Relaxed crystal structures

TiVSn (P63/mcm), relaxed in r2SCAN:
{"group": "P6_3/mcm", "cell": {"a": 8.114, "c": 5.5}, "sites": [["Ti", "6g", 0.2707, 0, 0.25], ["V", "4d", "1/3", "2/3", 0], ["V", "2b", 0, 0, 0], ["Sn", "6g", 0.6192, 0, 0.25]]}

ZrVGe (P-62m), relaxed in r2SCAN:
{"group": "P-62m", "cell": {"a": 6.991, "c": 3.683}, "sites": [["Zr", "3g", 0.596, 0, 0.5], ["V", "3f", 0.2489, 0, 0], ["Ge", "2c", "1/3", "2/3", 0], ["Ge", "1b", 0, 0, 0.5]]}

TiVGe (P-62m), relaxed in revTPSS:
{"group": "P-62m", "cell": {"a": 6.755, "c": 3.37}, "sites": [["Ti", "3g", 0.6024, 0, 0.5], ["V", "3f", 0.2605, 0, 0], ["Ge", "2c", "1/3", "2/3", 0], ["Ge", "1b", 0, 0, 0.5]]}

TiVGe (I4/mmm), relaxed in revTPSS:
{"group": "I4/mmm", "cell": {"a": 3.572, "c": 13.849}, "sites": [["Ti", "4e", 0, 0, 0.3242], ["V", "4c", 0, 0.5, 0], ["Ge", "4e", 0, 0, 0.1352]]}
